Relaxed structures from a DFT study of a regular Hf atom (as a self-trapping site) near the interface of amorphous HfO2 on amorphous SiO2

They can include metastable forms and reference structures, such as a clean host or a free molecule. Learned potentials proposed many of the starting structures, and made any amorphous part.

A periodic cell (40 Hf, 150 O and 35 Si atoms), relaxed in r2SCAN:
225
Lattice="11 0 0 0 11 0 0 0 24.3671" pbc="T T T"
O 7.03 3.689 0.097
Si 7.985 2.368 0.205
Hf 8.041 7.351 0.173
Hf 3.325 10.774 0.211
O 1.227 3.262 0.572
O 0.814 8.738 0.603
O 7.004 1.253 0.925
Hf 4.334 7.611 0.893
O 9.305 2.79 1.092
Hf 10.598 4.602 1.159
O 6.249 8.019 1.235
O 1.649 0.279 1.26
O 9.031 8.703 1.424
Hf 10.824 10.424 1.42
O 8.724 5.806 1.486
Hf 7.251 10.08 1.485
O 3.98 0.9 1.87
O 3.457 9.289 1.866
O 8.988 0.139 1.99
Hf 2.221 2.098 2.09
O 0.649 5.858 2.291
O 4.145 3.383 2.515
O 3.44 6.707 2.455
Hf 5.643 1.959 2.693
O 0.142 1.333 2.901
O 5.829 10.795 2.926
O 7.37 3.005 2.979
O 0.197 9.137 3.025
Hf 9.232 1.869 3.124
O 9.814 4.109 3.238
Hf 7.908 4.962 3.216
Hf 1.625 7.627 3.212
O 7.536 9.14 3.32
O 1.477 3.429 3.42
Hf 9.329 8.287 3.435
Hf 3.723 10.455 3.498
O 5.984 5.496 3.63
Hf 4.012 5.096 3.663
O 2.533 1 3.937
Hf 0.385 4.971 4.34
O 8.345 6.663 4.318
O 8.179 0.584 4.382
O 10.921 7.096 4.418
O 2.769 8.746 4.451
O 5.341 1.687 4.62
O 2.19 5.974 4.573
Hf 6.665 10.107 4.857
Hf 1.126 1.951 5.046
O 10.01 2.306 5.175
O 4.675 10.184 5.224
O 3.873 3.884 5.296
O 9.287 9.09 5.346
O 7.663 4.421 5.447
O 6.143 8.172 5.451
O 4.473 6.295 5.553
Hf 6.544 6.216 5.693
O 0.3 0.148 5.788
O 1.281 3.872 5.825
O 10.18 5.287 6.045
Hf 9.215 0.298 6.096
Hf 4.127 8.376 6.128
Hf 9.871 7.296 6.237
Hf 4.429 2.202 6.329
Hf 9.104 3.592 6.578
Hf 2.761 5.166 6.57
O 2.42 1.647 6.651
O 7.307 10.611 6.707
O 8.062 6.801 7.037
O 8.35 1.822 7.107
O 0.482 8.066 7.143
O 2.767 9.73 7.378
Hf 0.81 10.094 7.388
O 4.898 0.554 7.51
O 5.91 2.894 7.543
O 3.201 7.025 7.468
O 3.434 3.711 7.905
O 5.093 8.763 7.898
O 9.788 10.392 7.863
O 10.977 3.05 7.984
O 1.247 5.551 7.973
O 5.84 5.783 8.016
Hf 6.768 0.981 8.193
O 8.723 4.174 8.533
Hf 1.836 2.281 8.575
Hf 1.708 7.406 8.801
O 0.893 0.502 8.865
Hf 7.8 6.069 8.914
Hf 4.042 10.348 8.941
Hf 5.11 4.02 9.18
Hf 10.87 4.631 9.228
O 9.794 6.503 9.202
Hf 4.894 7.358 9.314
O 3.401 1.309 9.488
O 8.457 1.2 9.59
O 0.472 8.956 9.561
O 6.126 10.478 9.598
O 3.211 8.495 9.679
O 6.957 7.627 9.763
Hf 10.085 10.941 9.835
O 3.755 5.787 9.902
O 6.06 2.261 9.977
O 1.472 3.643 10.102
O 6.83 4.721 10.19
Hf 8.003 3.045 10.363
O 1.063 6.278 10.489
O 9.089 9.298 10.624
Hf 10.424 7.697 10.842
O 4.056 3.634 10.948
O 9.814 3.86 10.888
Hf 7.071 9.346 10.961
O 3.921 10.58 11.235
O 10.629 1.137 11.296
O 5.153 8.31 11.265
Hf 4.244 1.673 11.391
Hf 2.548 4.944 11.372
O 9.014 6.653 11.895
O 7.484 10.883 12.118
Si 4.197 9.288 12.161
O 2.566 1.92 12.389
O 8.197 2.386 12.374
Hf 10.331 2.633 12.481
O 0.352 7.994 12.533
O 5.66 1.687 12.79
Si 7.171 1.194 12.97
O 0.828 4.176 12.974
O 3.388 5.809 12.995
O 7.276 8.198 12.963
O 2.978 8.65 13.008
Si 8.431 7.075 13.314
O 5.252 9.759 13.348
Si 1.915 1.445 13.786
O 0.342 1.734 13.914
O 2.144 10.87 13.954
Si 0.08 7.675 14.077
Si 6.158 8.66 14.109
O 7.77 5.859 14.156
O 9.639 4.066 14.29
Si 4.277 6.025 14.316
O 5.328 7.299 14.327
O 9.477 7.839 14.3
Si 2.376 9.357 14.357
O 7.579 0.923 14.518
Si 0.259 4.596 14.454
O 5.069 4.621 14.577
O 0.422 6.178 14.572
O 2.752 2.229 14.921
O 1.016 8.684 14.91
Si 8.39 4.752 15.162
O 7.041 9.387 15.26
O 3.442 9.29 15.575
O 7.203 3.808 15.741
O 3.451 6.299 15.707
Si 7.666 10.852 15.717
O 0.691 3.949 15.86
Si 5.576 3.924 15.953
O 4.92 2.477 16.282
O 9.185 10.892 16.306
Si 3.364 2.024 16.389
O 9.166 5.417 16.404
O 3.077 0.523 16.883
O 0.268 1.475 16.87
O 6.755 0.307 16.964
Si 3.352 9.955 17.047
Si 0.876 2.976 17.143
O 5.065 4.861 17.192
Si 4.197 6.245 17.154
O 2.476 2.934 17.404
O 5.313 7.399 17.372
Si 9.991 0.675 17.488
O 4.731 9.867 17.811
Si 8.927 5.731 17.974
O 2.333 9.103 17.968
O 7.611 6.59 18.125
Si 6.164 10.422 18.165
O 9.116 1.824 18.264
O 3.103 6.523 18.314
O 0.126 3.505 18.485
O 10.184 6.559 18.527
Si 6.441 7.574 18.525
O 7.034 9.086 18.478
O 10.393 10.609 18.641
O 8.675 4.362 18.783
Si 2.589 7.902 19.038
Si 9.658 3.126 19.084
O 6.023 0.333 19.465
O 1.215 7.592 19.76
Si 10.672 7.231 19.908
O 5.902 7.171 20.003
Si 9.897 10.211 20.138
O 3.633 8.391 20.191
O 9.871 8.601 20.247
O 8.42 10.775 20.449
Si 7.023 0.534 20.694
O 9.665 2.893 20.698
O 7.202 2.119 20.837
O 10.478 6.163 21.117
Si 4.729 7.562 21.058
O 10.897 10.894 21.213
Si 8.358 2.876 21.666
O 3.965 6.265 21.655
O 7.817 4.347 22.041
O 6.314 10.957 22.014
O 5.417 8.481 22.226
O 0.974 1.879 22.613
Si 0.415 0.34 22.671
O 5.202 4.223 22.676
Si 10.66 6.572 22.68
O 1.017 7.517 22.65
O 2.592 4.119 22.762
Si 3.877 5.149 22.85
Si 6.142 9.714 23.002
O 1.718 10.291 22.975
O 8.547 2.054 23.065
Si 6.681 4.636 23.176
O 9.409 7.432 23.16
Si 1.984 2.804 23.507
O 6.751 6.167 23.597
Si 1.584 8.689 23.576
O 10.781 5.319 23.708
O 3.187 8.626 23.841
O 7.511 9.331 23.78
O 10.437 0.039 23.89
O 3.125 1.788 24.052
O 3.913 5.944 24.248
O 5.274 10.245 24.285

A periodic cell (80 Hf, 300 O and 70 Si atoms, charge -1, net moment 1 μB), relaxed in HSE06:
450
Lattice="11 11 0 -11 11 0 0 0 24.3671" pbc="T T T"
O -3.982 14.688 0.08
O 7.023 14.679 0.056
Hf -2.977 7.361 0.165
Hf -7.717 10.774 0.226
Hf 3.352 10.786 0.217
Si -3.027 13.373 0.201
Si 7.993 13.377 0.177
Hf -2.96 18.343 0.157
O 0.746 19.716 0.459
O 1.189 3.283 0.56
O 0.838 8.773 0.633
O 1.216 14.264 0.563
Hf -6.687 7.619 0.88
Hf 4.336 7.614 0.91
O -4.006 12.263 0.929
O 7.041 12.259 0.924
O -1.697 2.812 1.068
O -1.706 13.808 1.072
Hf -0.418 4.639 1.155
O -4.777 8.022 1.22
O 6.255 8.019 1.212
Hf -0.411 15.621 1.151
O -9.415 11.27 1.257
O 1.688 11.283 1.268
Hf -0.205 21.332 1.291
O -2.009 8.699 1.436
Hf -0.152 10.474 1.441
O -1.961 19.718 1.392
O -2.289 5.811 1.479
Hf -3.745 10.091 1.502
Hf 7.275 10.094 1.48
O -2.272 16.827 1.491
O -7.586 9.29 1.858
O 3.518 9.321 1.861
O -7.05 11.899 1.864
O 4.007 11.925 1.871
O 9.046 11.146 1.962
O -2.013 11.153 1.98
Hf -8.8 13.112 2.076
Hf 2.236 13.11 2.084
O 0.636 5.899 2.288
O 0.661 16.851 2.291
O 3.433 6.725 2.469
O -6.829 14.391 2.509
O 4.159 14.404 2.529
O 3.45 17.713 2.455
Hf -5.359 12.967 2.682
Hf 5.655 12.975 2.708
O 0.138 12.323 2.846
O -5.191 10.808 2.914
O 5.863 10.816 2.929
O 0.222 20.099 2.937
O 0.193 1.498 2.95
O 0.182 9.161 3.026
O -3.626 14.008 2.968
O 7.388 14.021 2.976
Hf -1.746 1.889 3.095
Hf -1.76 12.884 3.122
O -1.173 4.135 3.22
Hf -3.09 4.974 3.221
Hf 1.615 7.653 3.222
O -1.18 15.119 3.216
Hf -3.095 15.964 3.24
Hf 1.654 18.619 3.234
O 7.56 9.145 3.292
O -3.469 9.19 3.344
O 1.57 3.52 3.403
O 1.473 14.415 3.421
Hf -1.649 19.281 3.413
Hf -1.682 8.326 3.45
Hf -7.292 10.467 3.493
Hf 3.748 10.48 3.501
O -5.002 5.532 3.622
O -5.021 16.489 3.645
Hf 3.995 5.092 3.672
Hf 4.035 16.111 3.683
O -8.454 12.029 3.924
O 2.529 12.008 3.919
Hf 0.391 5.013 4.322
O -2.663 6.694 4.313
Hf 0.403 15.972 4.329
O -2.635 17.674 4.309
O -0.083 7.127 4.418
O 2.773 8.785 4.432
O -2.793 11.609 4.385
O 8.205 11.593 4.351
O -0.056 18.106 4.407
O -8.241 8.768 4.46
O 2.186 6.013 4.587
O -5.626 12.686 4.617
O 5.323 12.706 4.619
O 2.213 16.976 4.575
Hf 6.699 10.09 4.852
Hf -4.349 10.179 4.875
Hf 1.115 2.007 4.988
Hf 1.149 12.966 5.054
O -1.006 2.344 5.175
O -6.344 10.209 5.218
O 4.71 10.177 5.209
O -0.961 13.339 5.151
O 3.868 3.895 5.315
O 3.904 14.912 5.313
O -1.693 20.088 5.299
O -3.343 4.455 5.423
O 6.156 8.166 5.445
O -1.704 9.095 5.362
O -3.309 15.44 5.431
O 4.472 6.303 5.549
O -4.846 8.229 5.463
O 4.504 17.324 5.568
Hf -4.427 6.282 5.673
O -10.709 11.185 5.664
Hf -4.459 17.215 5.713
O 1.265 3.9 5.81
O 0.302 11.18 5.783
O 1.309 14.89 5.819
O -0.818 5.315 6.015
O -0.795 16.311 6.018
Hf 4.127 8.381 6.12
Hf -1.797 11.323 6.131
Hf 9.214 11.362 6.079
Hf -6.86 8.403 6.155
Hf -1.124 18.311 6.218
Hf -1.132 7.32 6.252
Hf -6.559 13.187 6.318
Hf 4.456 13.229 6.356
Hf -1.914 3.644 6.565
Hf 2.754 5.169 6.575
O -8.591 12.652 6.619
O 2.447 12.667 6.645
Hf -1.854 14.616 6.574
Hf 2.782 16.176 6.595
O -3.697 10.695 6.7
O 7.336 10.656 6.682
O -2.915 17.808 7.035
O -2.933 6.802 7.057
O 0.49 8.078 7.147
O -2.586 12.861 7.145
O 0.493 19.083 7.126
O 8.392 12.854 7.15
Hf 0.862 21.118 7.21
O -8.199 9.722 7.337
O 3.187 7.03 7.449
O 2.779 9.731 7.37
Hf 0.821 10.12 7.363
O -6.121 11.603 7.546
O 4.926 11.576 7.519
O -5.153 13.948 7.548
O 3.215 18.03 7.489
O 5.948 13.905 7.562
O 9.847 10.34 7.757
O -1.182 10.358 7.85
O 3.385 3.712 7.938
O -5.9 8.769 7.91
O 5.097 8.766 7.873
O 3.473 14.714 7.914
O 0.036 3.064 8.025
O 1.256 5.546 8.001
O 0.008 14.076 7.973
O 1.258 16.575 7.973
O -5.148 16.814 7.994
O -5.15 5.782 8.092
Hf 6.795 12.005 8.231
Hf -4.214 12.094 8.283
Hf 1.849 2.258 8.517
O -2.171 4.272 8.475
O -2.223 15.237 8.496
Hf 1.848 13.295 8.574
O -10.07 11.457 8.697
Hf 1.71 7.431 8.789
O 0.895 11.519 8.83
Hf 1.691 18.435 8.796
Hf -6.946 10.374 8.948
Hf 4.059 10.359 8.934
Hf -3.193 17.069 8.909
Hf -3.199 6.05 8.954
Hf -0.151 4.655 9.227
O -1.189 6.526 9.221
Hf -5.912 15.021 9.212
Hf 5.168 15.009 9.22
Hf -0.121 15.641 9.242
O -1.203 17.508 9.241
Hf -6.116 7.373 9.336
Hf 4.925 7.379 9.301
O -7.658 12.307 9.542
O 3.389 12.292 9.49
O 0.481 8.957 9.589
O -4.924 10.488 9.609
O 6.132 10.456 9.579
O 8.485 12.115 9.634
O 0.438 19.941 9.605
O -7.805 8.522 9.666
O 3.229 8.493 9.661
Hf 10.137 10.804 9.736
O -2.564 12.023 9.667
O -4.067 7.615 9.794
O 6.957 7.621 9.773
Hf -0.888 10.896 9.846
O 3.814 5.796 9.901
O 6.068 13.216 9.987
O 3.787 16.791 9.953
O -5.092 13.233 10.073
O 1.507 14.661 10.088
O -4.18 15.698 10.141
O -4.08 4.637 10.191
O 1.413 3.571 10.287
Hf -3.024 14 10.254
O 1.091 6.278 10.467
O 1.073 17.281 10.486
O 9.082 9.269 10.645
Hf 8.022 13.908 10.559
O -1.898 9.282 10.669
O -1.17 14.781 10.831
O -1.123 3.731 10.885
Hf -0.577 7.69 10.86
Hf -3.931 9.366 10.935
Hf -0.576 18.666 10.888
Hf 7.076 9.36 10.974
O 4.085 14.629 10.968
O -7.017 14.662 11.021
O -0.135 0.946 11.128
O 3.931 10.57 11.234
O 5.161 8.321 11.275
O -5.872 8.363 11.28
O -7.099 10.624 11.301
O -0.337 12.079 11.309
Hf 2.612 5.097 11.434
Hf -6.755 12.698 11.407
Hf 4.193 12.659 11.417
Hf 2.572 15.94 11.38
O -2.019 6.632 11.848
Hf 0.303 2.651 11.897
O -2.005 17.631 11.915
Si -6.813 9.324 12.204
Si 4.199 9.288 12.174
O -3.613 10.848 12.165
O 7.385 10.857 12.185
O -8.601 12.898 12.388
O 2.509 12.955 12.379
O -2.821 13.323 12.351
O 7.93 13.405 12.419
Hf -0.718 13.588 12.447
O 0.38 7.85 12.546
O 0.353 18.916 12.587
O -5.377 12.695 12.838
O -3.74 8.194 12.925
O 5.499 12.566 12.88
O 1.023 4.397 12.996
O 3.513 5.926 12.996
O 7.27 8.182 12.987
O -8.055 8.706 13.035
O 2.94 8.674 12.975
Si -3.861 12.19 12.983
Si 7.051 12.18 13.033
O 0.777 15.148 12.971
O 3.376 16.797 13.036
Si -2.604 7.048 13.267
Si -2.589 18.047 13.33
O 5.218 9.719 13.398
O -5.78 9.758 13.412
O 0.323 1.964 13.787
Si -9.182 12.4 13.848
Si 1.873 12.466 13.777
O 2.119 10.893 13.905
O 0.305 12.744 13.923
O -9.182 10.815 13.964
O -3.301 5.864 14.11
Si 0.062 7.635 14.097
Si -4.833 8.649 14.092
Si 6.18 8.671 14.144
Si 0.059 18.591 14.121
O -1.547 7.797 14.247
O -3.248 16.82 14.152
O -5.672 7.297 14.307
Si 2.314 9.381 14.312
O -1.398 15.015 14.306
Si 4.292 17.017 14.337
O -1.541 18.785 14.328
O -1.342 4.227 14.361
Si 4.327 6.062 14.37
Si -8.722 9.351 14.376
Si 0.258 4.62 14.453
O 5.388 7.308 14.453
O -3.436 11.921 14.529
Si 0.222 15.521 14.459
O 7.474 11.924 14.576
O -5.937 15.628 14.607
O 5.064 15.608 14.6
O 0.383 17.098 14.614
O 0.448 6.201 14.703
O 0.937 8.748 14.861
O 2.731 13.218 14.918
O -8.204 13.016 14.955
O 1.006 19.567 14.974
Si -2.627 4.829 15.163
O -3.93 9.362 15.235
Si -2.624 15.727 15.165
O 7.074 9.394 15.283
O 3.363 9.281 15.534
O -7.648 9.418 15.581
O -3.781 3.83 15.743
O 3.451 6.295 15.732
Si -3.351 10.833 15.706
Si 7.721 10.851 15.729
O 0.74 3.925 15.834
O -3.811 14.808 15.773
O 3.534 17.326 15.76
O 0.661 14.892 15.871
Si -5.429 14.925 15.974
Si 5.596 14.89 15.954
O 9.281 10.905 16.203
O -1.846 10.879 16.325
O 4.924 13.439 16.258
O -6.053 13.465 16.272
O -2.022 5.639 16.425
Si -7.583 12.981 16.435
Si 3.363 13.007 16.373
O -1.849 16.399 16.401
O 0.357 1.45 16.833
O -4.304 11.256 16.935
O 3.064 11.512 16.877
O 0.264 12.435 16.885
Si 3.37 9.949 16.997
Si 0.927 2.967 17.114
Si -7.645 9.949 17.1
O 6.95 11.26 17.08
O -7.793 11.539 17.1
Si 4.141 6.201 17.198
Si 0.874 13.932 17.152
O -5.973 15.832 17.218
O 5.067 15.778 17.22
Si 4.327 17.226 17.176
O -5.426 7.248 17.339
O 2.526 2.952 17.372
Si 10.061 11.654 17.419
O 2.474 13.905 17.401
O 5.224 7.362 17.498
Si -1.023 11.654 17.492
O 4.823 9.881 17.601
O -6.237 9.675 17.781
Si -2.021 5.759 18.024
O -8.68 9.118 18.016
O 2.415 9.097 17.979
Si -2.112 16.702 17.962
Si -4.847 10.353 18.139
O -3.47 17.496 18.091
Si 6.207 10.357 18.166
O 9.203 12.789 18.222
O 3.017 6.468 18.331
O -1.894 12.808 18.258
O 3.285 17.604 18.348
O 0.204 3.453 18.483
O -0.68 6.501 18.522
O 7.002 8.995 18.546
O -3.908 9.08 18.477
O 0.134 14.458 18.503
O -0.902 17.583 18.518
O -3.226 6.612 18.58
Si 6.409 7.492 18.584
Si -4.475 7.566 18.608
O 10.428 10.565 18.563
O -2.24 4.31 18.682
O -0.616 10.603 18.652
O -2.313 15.336 18.782
Si -1.278 3.089 19.046
Si 2.615 7.89 19.043
Si -1.342 14.096 19.085
Si 2.607 18.903 19.059
O -5.008 11.274 19.433
O 5.985 11.237 19.481
O 1.226 18.433 19.664
O 1.245 7.674 19.807
Si -0.284 7.235 19.903
Si -0.329 18.204 19.883
O -5.188 7.273 20.025
O 5.946 7.075 20.081
Si -1.113 10.192 20.141
Si 9.938 10.217 20.071
O 3.711 8.355 20.154
O -1.131 8.583 20.217
O -1.034 19.617 20.242
O -7.471 8.435 20.294
O -2.595 10.746 20.447
O 8.445 10.75 20.362
O -1.335 2.886 20.663
Si -4.005 11.486 20.664
Si 7.045 11.488 20.652
O -1.365 13.853 20.695
O -3.829 13.07 20.817
O 7.22 13.074 20.78
O -0.487 6.188 21.125
Si 4.755 7.533 21.084
Si -6.339 7.597 21.103
O 10.922 10.952 21.126
O -0.555 17.154 21.098
O -0.121 10.869 21.229
Si -2.65 2.858 21.618
Si -2.68 13.833 21.649
O 3.944 6.274 21.688
O 3.932 17.266 21.659
O -3.218 4.32 21.983
O -4.725 10.913 21.977
O 6.386 10.932 22
O -3.221 15.305 22.008
O 5.424 8.481 22.234
O -5.631 8.463 22.293
O 1.017 18.523 22.549
O 0.986 1.896 22.58
Si -10.572 11.36 22.597
O 0.993 12.872 22.597
Si -0.345 6.608 22.686
O 1.009 7.55 22.682
Si 0.427 11.337 22.669
O -5.815 15.223 22.676
O 5.19 15.231 22.658
Si -0.344 17.581 22.652
O 2.585 4.128 22.779
O 2.588 15.117 22.765
Si 3.866 16.15 22.848
Si 3.869 5.152 22.872
O -9.278 10.304 22.907
Si -4.894 9.717 23.016
Si 6.163 9.711 22.996
O 1.733 10.298 22.978
O 8.544 13.065 23.033
Si -4.323 4.628 23.14
O -2.492 13.034 23.059
O -1.59 18.438 23.142
O -1.604 7.459 23.154
Si -4.328 15.623 23.156
Si 1.958 2.821 23.512
Si 1.979 13.804 23.507
Si 1.576 19.696 23.475
O -4.226 6.15 23.571
Si 1.591 8.712 23.601
O -4.227 17.153 23.564
O -0.231 5.358 23.711
O -0.206 16.352 23.703
O -7.846 8.634 23.832
O -3.523 9.347 23.791
O 7.521 9.325 23.783
O 10.432 11.038 23.792
O 3.193 8.636 23.862
O -0.535 11.058 23.901
O -7.925 12.805 24.099
O 3.124 12.805 24.069
O 3.913 16.949 24.241
O 3.924 5.942 24.268
O -5.771 10.274 24.271
O 5.295 10.277 24.255
